Relaxed surfaces of TeSe3Mg4 (P-43m)

Miller indices refer to the conventional cell with roughly a = 6.1 Å. A slab's termination, or an adsorbate's site, needn't be the most stable one. Unless it was free, the lattice is the bulk crystal's, which may come from another functional.

A (110) slab (12 Mg, 9 Se and 3 Te atoms), relaxed in r2SCAN+rVV10 with the first 8 atoms held:
24
Lattice="6.0557 0 0 0 8.5641 0 0 0 25.1162" pbc="T T F"
Se 0 0 11.442
Mg 4.477 2.05 11.442
Te 0 4.282 11.442
Mg 4.477 6.514 11.442
Mg 1.578 0 13.492
Se 3.028 2.141 13.583
Se 3.028 6.423 13.583
Mg 1.578 4.282 13.674
Te 0.154 0 6.838
Se 0.073 4.282 7.101
Mg 4.88 2.202 7.646
Mg 4.88 6.362 7.646
Mg 1.58 4.282 9.151
Mg 1.485 0 9.263
Se 2.994 2.113 9.336
Se 2.994 6.451 9.336
Se 6.049 4.282 15.711
Te 6.047 0 15.757
Mg 4.462 2.25 15.76
Mg 4.462 6.314 15.76
Mg 2.09 0 17.495
Mg 1.82 4.282 17.466
Se 3.141 2.218 17.938
Se 3.141 6.346 17.938

A (110) slab (24 Mg, 18 Se and 6 Te atoms), relaxed in r2SCAN+rVV10:
48
Lattice="8.5641 0 0 0 12.1115 0 0 0 27.1662" pbc="T T F"
Se 7.979 2.61 7.571
Se 0.585 8.666 7.571
Mg 6.973 4.655 8.435
Mg 1.591 10.711 8.435
Te 3.826 0.191 8.983
Te 4.738 6.247 8.983
Mg 6.451 1.36 9.168
Mg 2.114 7.416 9.168
Mg 1.319 1.872 9.33
Mg 7.245 7.928 9.33
Se 0.173 5.876 9.684
Se 8.391 11.932 9.684
Mg 4.325 4.663 11.341
Mg 4.239 10.719 11.341
Se 6.304 2.956 11.357
Se 2.195 3.125 11.444
Se 2.26 9.012 11.357
Se 6.369 9.18 11.444
Mg 8.508 4.327 11.627
Mg 0.056 10.383 11.627
Te 0.067 0.153 13.583
Mg 6.259 1.573 13.583
Mg 2.356 1.665 13.583
Se 4.288 6.013 13.583
Te 8.497 6.209 13.583
Mg 2.305 7.628 13.583
Mg 6.208 7.72 13.583
Se 4.277 12.068 13.583
Mg 8.508 4.327 15.54
Mg 0.056 10.383 15.54
Se 2.195 3.125 15.722
Se 6.369 9.18 15.722
Se 6.304 2.956 15.809
Mg 4.325 4.663 15.825
Se 2.26 9.012 15.809
Mg 4.239 10.719 15.825
Se 0.173 5.876 17.482
Se 8.391 11.932 17.482
Mg 1.319 1.872 17.836
Mg 7.245 7.928 17.836
Mg 6.451 1.36 17.998
Mg 2.114 7.416 17.998
Te 3.826 0.191 18.183
Te 4.738 6.247 18.183
Mg 6.973 4.655 18.731
Mg 1.591 10.711 18.731
Se 7.979 2.61 19.595
Se 0.585 8.666 19.595

A (331) slab (32 Mg, 24 Se and 8 Te atoms), relaxed in r2SCAN+rVV10 with the first 27 atoms held:
64
Lattice="8.5641 0 0 4.2821 18.6651 0 0 0 24.4661" pbc="T T F"
Mg 2.232 2.393 9.998
Mg 6.332 2.393 9.998
Mg 4.282 11.83 10.116
Se 4.282 3.929 10.36
Te 8.564 3.929 10.36
Se 6.423 13.262 10.36
Se 10.705 13.262 10.36
Mg 8.564 17.766 11.328
Mg 2.232 8.288 11.387
Mg 6.332 8.288 11.387
Mg 4.282 17.724 11.505
Se 2.141 0.491 11.749
Se 6.423 0.491 11.749
Se 4.282 9.824 11.749
Te 8.564 9.824 11.749
Mg 4.282 4.995 12.717
Mg 6.332 14.182 12.776
Mg 10.796 14.182 12.776
Mg 8.564 4.954 12.894
Se 2.141 6.385 13.138
Se 6.423 6.385 13.138
Se 4.282 15.718 13.138
Te 8.564 15.718 13.138
Mg 4.282 10.89 14.106
Mg 2.05 1.411 14.165
Mg 6.514 1.411 14.165
Mg 8.564 10.848 14.284
Te 4.282 11.241 7.347
Se 2.211 1.787 7.491
Se 6.353 1.787 7.491
Se 8.564 11.044 7.505
Mg 4.282 0.454 7.69
Mg 8.564 0.71 7.742
Mg 6.467 9.797 7.846
Mg 10.661 9.797 7.846
Te 4.282 16.805 8.689
Se 2.209 7.441 8.826
Se 6.356 7.441 8.826
Se 8.564 16.836 8.816
Mg 4.282 6.024 9.08
Mg 8.564 6.321 9.235
Mg 6.525 15.499 9.388
Mg 10.604 15.499 9.388
Mg 8.564 11.894 9.932
Se 8.564 2.936 14.412
Se 6.42 12.274 14.383
Se 10.708 12.274 14.383
Te 4.282 2.949 14.471
Mg 2.058 7.531 15.709
Mg 6.506 7.531 15.709
Mg 4.282 16.865 15.747
Se 6.386 18.236 15.827
Se 10.743 18.236 15.827
Se 8.564 8.953 15.861
Mg 8.564 16.97 15.88
Te 4.282 9.052 16.078
Mg 8.564 4.375 16.549
Mg 6.469 13.722 16.507
Mg 10.659 13.722 16.507
Mg 4.282 4.651 16.649
Se 8.564 14.794 17.229
Se 2.064 5.514 17.284
Se 6.5 5.514 17.284
Te 4.282 14.785 17.596

A (221) slab (48 Mg, 36 Se and 12 Te atoms), relaxed in r2SCAN+rVV10 with the first 36 atoms held:
96
Lattice="13.5411 0 0 -5.4164 16.2493 0 0 0 26.4315" pbc="T T F"
Mg 0.591 2.55 11.197
Mg -0.706 6.439 11.197
Mg -2.118 10.674 11.197
Mg -3.414 14.564 11.197
Te 2.708 0.903 11.723
Se 1.354 4.965 11.723
Te 0 9.027 11.723
Se -1.354 13.09 11.723
Mg 10.242 3.414 12.164
Mg 7.534 11.539 12.164
Mg 8.83 7.457 12.335
Mg 6.122 15.582 12.335
Se 12.187 1.805 12.733
Se 10.833 5.868 12.733
Se 9.479 9.93 12.733
Se 8.125 13.992 12.733
Mg 7.419 0.12 13.216
Mg 6.007 4.355 13.216
Mg 4.711 8.245 13.216
Mg 3.299 12.48 13.216
Te 8.125 2.708 13.742
Se 6.771 6.771 13.742
Te 5.416 10.833 13.742
Se 4.062 14.895 13.742
Mg 2.118 5.22 14.182
Mg -0.591 13.344 14.182
Mg 3.414 1.138 14.354
Mg 0.706 9.263 14.354
Se 4.062 3.611 14.751
Se 2.708 7.673 14.751
Se 1.354 11.736 14.751
Se 0 15.798 14.751
Mg 12.835 1.926 15.234
Mg 11.424 6.161 15.234
Mg 10.127 10.05 15.234
Mg 8.715 14.285 15.234
Te 3.672 6.601 7.464
Te 0.963 14.725 7.464
Se 6.31 2.37 7.891
Mg 4.889 4.349 7.921
Se 3.602 10.495 7.891
Mg 2.181 12.473 7.921
Se 0.104 2.225 8.708
Se -1.296 6.215 8.726
Se -2.604 10.349 8.708
Se -4.004 14.339 8.726
Mg 11.696 3.783 8.774
Mg 10.394 7.899 8.823
Mg 8.988 11.907 8.774
Mg 7.686 16.023 8.823
Mg 8.174 0.394 8.933
Mg 5.466 8.518 8.933
Mg 7.524 4.158 9.502
Mg 4.816 12.283 9.502
Te 7.905 6.978 9.557
Te 5.197 15.103 9.557
Se 9.597 2.758 9.742
Se 6.889 10.882 9.742
Mg 3.151 5.939 10.15
Mg 0.442 14.064 10.15
Mg 4.939 1.787 10.166
Mg 2.231 9.912 10.166
Se 5.166 4.293 10.767
Se 2.458 12.418 10.767
Se 6.628 0.09 10.925
Se 3.92 8.215 10.925
Se 1.343 0.459 15.743
Se -1.366 8.584 15.743
Te 0.001 4.502 15.803
Te -2.707 12.626 15.803
Mg 7.606 6.956 16.167
Mg 4.898 15.081 16.167
Mg 8.948 3.241 16.299
Mg 6.24 11.366 16.299
Se 10.796 1.387 16.806
Se 8.088 9.512 16.806
Se 9.59 5.591 16.86
Se 6.882 13.715 16.86
Mg 3.322 7.945 17.238
Mg 0.614 16.069 17.238
Mg 4.83 3.704 17.271
Mg 2.122 11.829 17.271
Se 6.957 2.249 17.762
Se 4.249 10.373 17.762
Mg 2.511 0.818 17.964
Te 5.535 6.342 18.036
Mg -0.197 8.942 17.964
Te 2.827 14.467 18.036
Mg 1.407 4.953 18.094
Mg -1.301 13.078 18.094
Mg 8.901 0.791 18.297
Mg 6.193 8.916 18.297
Se 2.926 3.121 18.842
Se 0.218 11.245 18.842
Se 1.465 7.321 18.863
Se -1.243 15.445 18.863

A (211) slab (20 Mg, 15 Se and 5 Te atoms), relaxed in r2SCAN+rVV10 with the first 12 atoms held:
40
Lattice="8.5641 0 0 0 10.4889 0 0 0 26.7338" pbc="T T F"
Mg 2.05 2.585 12.104
Mg 6.514 2.585 12.104
Se 2.141 0 12.157
Se 6.423 0 12.157
Se 0 3.496 13.393
Te 4.282 3.496 13.393
Mg 4.282 6.23 13.393
Mg 0 6.081 13.498
Se 2.141 6.993 14.629
Se 6.423 6.993 14.629
Mg 2.232 9.578 14.577
Mg 6.332 9.578 14.577
Se 2.15 6.818 7.079
Mg 2.027 9.164 7.713
Te 4.504 10.287 8.203
Se 8.511 10.456 8.427
Mg 0.077 2.368 8.828
Mg 4.245 2.321 8.933
Mg 2.249 6.127 9.385
Se 6.444 3.483 9.615
Se 2.15 3.511 9.697
Mg 6.272 5.992 10.062
Te 0.048 6.984 10.9
Mg 4.294 9.628 10.865
Mg 8.553 9.751 10.856
Se 4.184 7.021 10.95
Mg 8.405 2.854 15.797
Se 4.281 10.469 15.882
Mg 4.442 2.59 16.008
Te -0.001 10.456 16.109
Se 2.145 3.457 16.849
Mg 2.162 6.047 17.12
Mg 6.463 5.954 17.082
Se 6.467 3.38 17.243
Mg 1.444 1.507 18.135
Mg 3.884 9.311 18.124
Se 0.02 6.498 18.375
Mg 0.476 8.861 18.418
Te 4.342 6.765 18.644
Se 2.125 10.268 19.702
